Relaxed structures: Imma MgB7(011) on F-43m CdSe(110)

2 cells of MgB7(011) on 3 of CdSe(110), with [100] along [001]; the film is strained by +2.6% and −1.7% in the plane and +0.0% along its normal. The learned potential PET-MAD placed the film on the substrate, for up to three pairs of terminations. DFT then relaxed up to 6 Å on each side of the interface, with the rest of the substrate held and the rest of the film rigid, and the same atoms of each slab alone.

The interface (168 B, 33 Cd, 24 Mg and 33 Se atoms), relaxed in r2SCAN+rVV10:
258
Lattice="0 6.1109 0 -12.9632 0 0 0 0 56" pbc="T T F"
Se -10.797 1.693 7.276
Se -6.476 1.693 7.276
Se -2.155 1.693 7.276
Cd -12.958 0.479 8.008
Cd -8.637 0.479 8.008
Cd -4.316 0.479 8.008
Cd -10.798 3.071 9.5
Cd -6.477 3.071 9.5
Cd -2.156 3.071 9.5
Se -12.96 4.598 9.67
Se -8.639 4.598 9.67
Se -4.318 4.598 9.67
Se -10.798 1.574 11.738
Se -6.477 1.574 11.738
Se -2.156 1.574 11.738
Cd -12.958 0.041 11.826
Cd -8.637 0.041 11.826
Cd -4.316 0.041 11.826
Cd -10.803 3.055 13.932
Cd -6.482 3.055 13.932
Cd -2.16 3.055 13.932
Se -8.642 4.583 13.932
Se -4.321 4.583 13.932
Se 0 4.583 13.932
Cd -8.642 0 16.093
Cd -4.321 0 16.093
Cd 0 0 16.093
Se -10.803 1.528 16.093
Se -6.482 1.528 16.093
Se -2.16 1.528 16.093
Cd -10.803 3.055 18.253
Cd -6.482 3.055 18.253
Cd -2.16 3.055 18.253
Se -8.642 4.583 18.253
Se -4.321 4.583 18.253
Se 0 4.583 18.253
Cd -8.642 0 20.414
Cd -4.321 0 20.414
Cd 0 0 20.414
Se -10.803 1.528 20.414
Se -6.482 1.528 20.414
Se -2.16 1.528 20.414
Cd -10.803 3.055 22.574
Cd -6.482 3.055 22.574
Cd -2.16 3.055 22.574
Se -8.642 4.583 22.574
Se -4.321 4.583 22.574
Se 0 4.583 22.574
Cd -4.191 0.15 24.604
Se -10.711 1.427 24.664
Se -6.408 1.573 24.735
Cd -8.486 6.086 24.74
Se -2.04 1.638 24.822
Cd -12.957 6.091 24.763
Cd -10.7 3.187 26.533
Se -4.138 4.723 26.724
Cd -6.214 3.14 26.856
Se -8.471 4.613 26.934
Se -12.865 4.642 26.977
Cd -2.084 3.111 27.079
Se -6.103 1.648 29.019
Se -10.941 1.722 29.075
Cd -11.382 4.337 29.241
Cd -4.541 5.543 29.19
Cd -8.512 6.061 29.166
Se -2.148 2.035 29.543
B -11.771 1.177 31.024
B -5.319 2.324 30.999
B -9.889 1.737 31.068
B -3.524 1.76 31.119
B -5.248 4.239 31.132
B -3.494 4.741 31.074
B -9.943 4.944 31.115
B -11.742 5.498 31.109
Mg -1.063 0.077 31.163
Mg -7.561 2.946 31.241
B -2.383 3.355 31.21
B -8.912 0.281 31.352
B -3.325 0.224 31.913
B -10.543 0.283 31.941
B -9.774 3.335 31.864
B -4.041 3.254 31.865
B -12.491 2.399 32.084
B -12.485 4.254 32.131
B -6.035 5.44 32.136
B -6.022 1.171 32.151
B -1.047 3.324 32.326
B -7.542 0.247 32.385
B -11.226 3.32 32.932
B -4.76 0.249 32.964
B -0.65 1.83 33.333
B -1.467 0.258 33.42
B -7.135 1.729 33.398
B -7.951 3.315 33.442
B -0.649 4.801 33.364
B -7.139 4.875 33.378
Mg -9.522 1.804 33.529
Mg -3.013 1.791 33.483
Mg -3.041 4.842 33.524
Mg -9.495 4.86 33.484
B -11.059 0.265 33.724
B -11.902 1.828 33.748
B -4.6 3.295 33.658
B -5.42 1.727 33.778
B -11.894 4.803 33.778
B -5.431 4.865 33.767
B -7.829 0.253 34.205
B -1.339 3.313 34.16
B -5.039 0.253 34.785
B -11.518 3.313 34.769
B -6.547 1.191 35.037
B -0.071 2.37 35.006
B -0.068 4.249 35.017
B -6.55 5.418 35.031
B -9.345 0.256 35.106
B -2.051 0.259 35.096
B -8.538 3.312 35.102
B -2.833 3.306 35.106
B -3.706 0.258 35.852
B -10.188 3.313 35.852
Mg -11.438 0.269 36.043
B -9.137 1.811 35.968
B -2.667 1.753 35.97
Mg -4.956 3.325 36.043
B -9.149 4.809 35.97
B -2.655 4.867 35.968
B -0.916 1.204 36.117
B -7.396 2.363 36.111
B -7.398 4.259 36.117
B -0.915 5.418 36.111
B -3.564 1.198 37.397
B -10.048 2.356 37.393
B -10.046 4.253 37.397
B -3.567 5.411 37.393
Mg -6.008 0.269 37.458
B -8.295 1.811 37.538
B -1.828 1.751 37.542
Mg -12.489 3.325 37.458
B -8.309 4.806 37.542
B -1.813 4.866 37.538
B -0.774 0.246 37.655
B -7.256 3.302 37.655
B -2.436 0.249 38.414
B -8.094 0.265 38.403
B -8.917 3.304 38.414
B -1.612 3.32 38.403
B -10.883 1.191 38.501
B -4.401 2.359 38.501
B -4.401 4.247 38.501
B -10.883 5.415 38.501
B -12.399 0.248 38.737
B -5.917 3.304 38.737
B -9.622 0.248 39.346
B -3.14 3.303 39.346
B -12.024 1.746 39.738
B -5.528 1.814 39.745
B -5.542 4.802 39.738
B -12.009 4.869 39.745
B -6.393 0.252 39.764
B -12.875 3.307 39.764
Mg -7.921 1.78 39.949
Mg -1.435 1.779 39.948
Mg -7.917 4.835 39.948
Mg -1.44 4.835 39.949
B -2.964 0.255 40.133
B -9.446 3.31 40.133
B -10.312 1.751 40.159
B -3.815 1.817 40.164
B -3.83 4.806 40.159
B -10.296 4.872 40.164
B -12.699 0.254 40.554
B -6.217 3.309 40.554
B -9.923 0.261 41.165
B -3.442 3.316 41.165
B -11.439 1.203 41.399
B -4.958 2.371 41.402
B -4.957 4.259 41.399
B -11.44 5.427 41.402
B -1.262 0.242 41.498
B -6.924 0.256 41.487
B -7.744 3.297 41.498
B -0.443 3.312 41.487
B -8.586 0.258 42.245
B -2.104 3.313 42.245
Mg -3.354 0.269 42.435
B -7.546 1.753 42.362
B -1.053 1.811 42.36
Mg -9.836 3.325 42.435
B -1.065 4.809 42.362
B -7.535 4.867 42.36
B -5.795 1.204 42.509
B -12.276 2.363 42.503
B -12.277 4.259 42.509
B -5.794 5.418 42.503
Mg -10.887 0.269 43.85
B -8.443 1.198 43.789
B -1.965 2.356 43.785
Mg -4.406 3.325 43.85
B -1.962 4.253 43.789
B -8.446 5.411 43.785
B -6.707 1.751 43.934
B -0.211 1.811 43.93
B -0.226 4.806 43.934
B -6.693 4.866 43.93
B -5.654 0.246 44.047
B -12.135 3.302 44.047
B -7.308 0.249 44.795
B -12.944 0.251 44.815
B -6.462 3.307 44.815
B -0.827 3.305 44.795
B -2.813 1.184 44.875
B -9.294 2.371 44.876
B -9.294 4.239 44.875
B -2.812 5.426 44.876
B -4.339 0.25 45.148
B -10.821 3.306 45.148
B -1.536 0.251 45.712
B -8.017 3.306 45.712
B -11.287 0.251 46.077
B -3.947 1.742 46.138
B -10.429 1.815 46.14
B -4.806 3.306 46.077
B -10.429 4.797 46.138
B -3.947 4.87 46.14
B -7.932 0.25 46.435
Mg -12.831 1.791 46.403
Mg -6.349 1.762 46.402
B -1.45 3.305 46.435
Mg -12.831 4.818 46.402
Mg -6.349 4.847 46.403
B -2.236 1.73 46.525
B -8.716 1.826 46.527
B -8.718 4.785 46.525
B -2.234 4.881 46.527
B -4.604 0.252 46.985
B -11.086 3.307 46.985
B -1.818 0.251 47.556
B -8.3 3.306 47.556
B -3.337 1.176 47.803
B -9.817 2.381 47.803
B -9.819 4.232 47.803
B -3.336 5.437 47.803
B -11.771 0.253 47.853
B -5.289 3.309 47.853
B -6.062 0.251 48.113
B -12.544 3.306 48.113
B -0.391 0.251 48.478
B -6.873 3.306 48.478
Mg -8.391 0.234 48.66
B -12.361 1.671 48.704
B -5.872 1.887 48.705
Mg -1.91 3.29 48.66
B -5.88 4.727 48.704
B -12.354 4.942 48.705
B -10.602 1.12 48.758
B -4.123 2.441 48.761
B -4.121 4.175 48.758
B -10.605 5.496 48.761

The strained slab of Imma MgB7(011) alone (168 B and 24 Mg atoms), relaxed in r2SCAN+rVV10:
192
Lattice="0 6.1109 0 -12.9632 0 0 0 0 30.72" pbc="T T F"
B -11.762 1.184 6.487
B -9.948 1.716 6.511
B -3.504 2.021 6.498
B -5.264 2.539 6.47
B -5.281 4.24 6.488
B -3.466 4.772 6.511
B -9.986 5.076 6.498
B -11.745 5.594 6.47
Mg -0.976 0.278 6.593
Mg -7.457 3.337 6.593
B -8.95 0.345 6.838
B -2.469 3.401 6.838
B -3.403 0.34 6.967
B -9.885 3.395 6.967
B -10.6 0.344 7.451
B -5.999 1.274 7.472
B -12.482 2.461 7.469
B -4.118 3.4 7.451
B -12.481 4.329 7.472
B -6 5.517 7.468
B -7.51 0.337 7.771
B -1.029 3.392 7.771
B -4.721 0.342 8.271
B -11.203 3.397 8.271
B -7.054 1.809 8.779
Mg -9.404 1.881 8.845
Mg -2.918 1.856 8.828
B -0.573 1.921 8.775
Mg -9.4 4.911 8.828
Mg -2.923 4.937 8.845
B -0.572 4.864 8.779
B -7.054 4.976 8.775
B -1.299 0.338 8.92
B -7.781 3.393 8.92
B -11.812 1.899 9.149
B -5.33 4.955 9.149
B -10.954 0.338 9.226
B -5.329 1.833 9.152
B -4.472 3.393 9.226
B -11.811 4.889 9.152
B -7.748 0.337 9.608
B -1.267 3.392 9.608
B -4.946 0.338 10.154
B -11.428 3.394 10.154
B -6.47 1.272 10.425
B -12.953 2.459 10.426
B -12.951 4.327 10.425
B -6.471 5.514 10.426
B -9.297 0.336 10.489
B -1.997 0.339 10.52
B -8.478 3.394 10.52
B -2.816 3.392 10.489
B -3.635 0.341 11.261
B -10.117 3.396 11.261
B -2.595 1.836 11.379
B -9.065 1.894 11.376
B -9.077 4.891 11.379
B -2.584 4.949 11.376
Mg -11.366 0.352 11.451
B -0.845 1.286 11.526
B -7.325 2.445 11.519
Mg -4.885 3.407 11.451
B -7.326 4.342 11.526
B -0.843 5.501 11.519
B -3.492 1.281 12.805
B -9.977 2.438 12.801
B -9.974 4.336 12.805
B -3.495 5.494 12.801
Mg -5.936 0.352 12.866
B -8.223 1.894 12.946
Mg -12.418 3.407 12.866
B -1.742 4.949 12.946
B -1.756 1.833 12.95
B -8.238 4.889 12.95
B -0.703 0.329 13.063
B -7.184 3.384 13.063
B -8.023 0.347 13.811
B -2.364 0.332 13.822
B -8.846 3.387 13.822
B -1.541 3.403 13.811
B -10.811 1.274 13.91
B -4.33 2.442 13.91
B -4.329 4.33 13.91
B -10.811 5.498 13.91
B -12.327 0.331 14.145
B -5.846 3.386 14.145
B -9.55 0.331 14.754
B -3.068 3.386 14.754
B -11.952 1.829 15.147
B -5.471 4.884 15.147
B -6.322 0.334 15.173
B -5.456 1.896 15.153
B -12.803 3.39 15.173
B -11.938 4.952 15.153
Mg -7.85 1.863 15.358
Mg -1.364 1.862 15.356
Mg -7.845 4.918 15.356
Mg -1.368 4.918 15.358
B -2.892 0.338 15.542
B -9.374 3.393 15.542
B -10.241 1.833 15.568
B -3.743 1.899 15.572
B -3.759 4.889 15.568
B -10.225 4.955 15.572
B -12.627 0.336 15.963
B -6.146 3.392 15.963
B -9.852 0.343 16.573
B -3.37 3.399 16.573
B -11.367 1.286 16.808
B -4.887 2.454 16.81
B -4.886 4.341 16.808
B -11.368 5.509 16.81
B -6.853 0.339 16.895
B -1.191 0.325 16.906
B -7.673 3.38 16.906
B -0.371 3.395 16.895
B -8.514 0.341 17.653
B -2.033 3.396 17.653
Mg -3.283 0.352 17.843
B -7.475 1.836 17.771
B -0.982 1.894 17.768
Mg -9.764 3.407 17.843
B -7.463 4.949 17.768
B -0.993 4.891 17.771
B -5.724 1.286 17.918
B -12.204 2.445 17.911
B -12.206 4.342 17.918
B -5.723 5.501 17.911
B -8.372 1.281 19.197
B -1.893 2.438 19.194
B -1.89 4.336 19.197
B -8.375 5.494 19.194
Mg -10.816 0.352 19.258
B -6.636 1.833 19.343
B -0.14 1.894 19.338
Mg -4.334 3.407 19.258
B -6.621 4.949 19.338
B -0.154 4.889 19.343
B -5.582 0.329 19.455
B -12.064 3.384 19.455
B -12.872 0.334 20.224
B -7.237 0.332 20.203
B -6.391 3.389 20.224
B -0.755 3.387 20.203
B -2.741 1.266 20.283
B -9.222 2.454 20.284
B -9.223 4.322 20.283
B -2.741 5.509 20.284
B -4.268 0.333 20.556
B -10.749 3.389 20.556
B -1.464 0.333 21.121
B -7.946 3.389 21.121
B -11.216 0.334 21.485
B -3.876 1.825 21.547
B -10.357 1.897 21.549
B -4.734 3.389 21.485
B -10.358 4.88 21.547
B -3.875 4.953 21.549
B -7.86 0.333 21.843
Mg -6.278 1.845 21.811
Mg -12.759 1.874 21.811
B -1.379 3.388 21.843
Mg -12.759 4.901 21.811
Mg -6.278 4.929 21.811
B -2.165 1.813 21.933
B -8.644 1.909 21.936
B -8.646 4.868 21.933
B -2.163 4.964 21.936
B -4.533 0.335 22.393
B -11.014 3.39 22.393
B -1.747 0.333 22.965
B -8.229 3.389 22.965
B -3.266 1.259 23.211
B -9.746 2.464 23.212
B -9.747 4.315 23.211
B -3.264 5.519 23.212
B -11.699 0.336 23.261
B -5.218 3.391 23.261
B -5.99 0.333 23.522
B -12.472 3.389 23.522
B -0.32 0.334 23.887
B -6.801 3.389 23.887
Mg -8.32 0.317 24.068
B -12.29 1.754 24.113
B -5.801 1.97 24.113
Mg -1.838 3.373 24.068
B -5.808 4.809 24.113
B -12.282 5.025 24.113
B -10.531 1.203 24.167
B -4.052 2.524 24.169
B -4.049 4.258 24.167
B -10.534 5.579 24.169
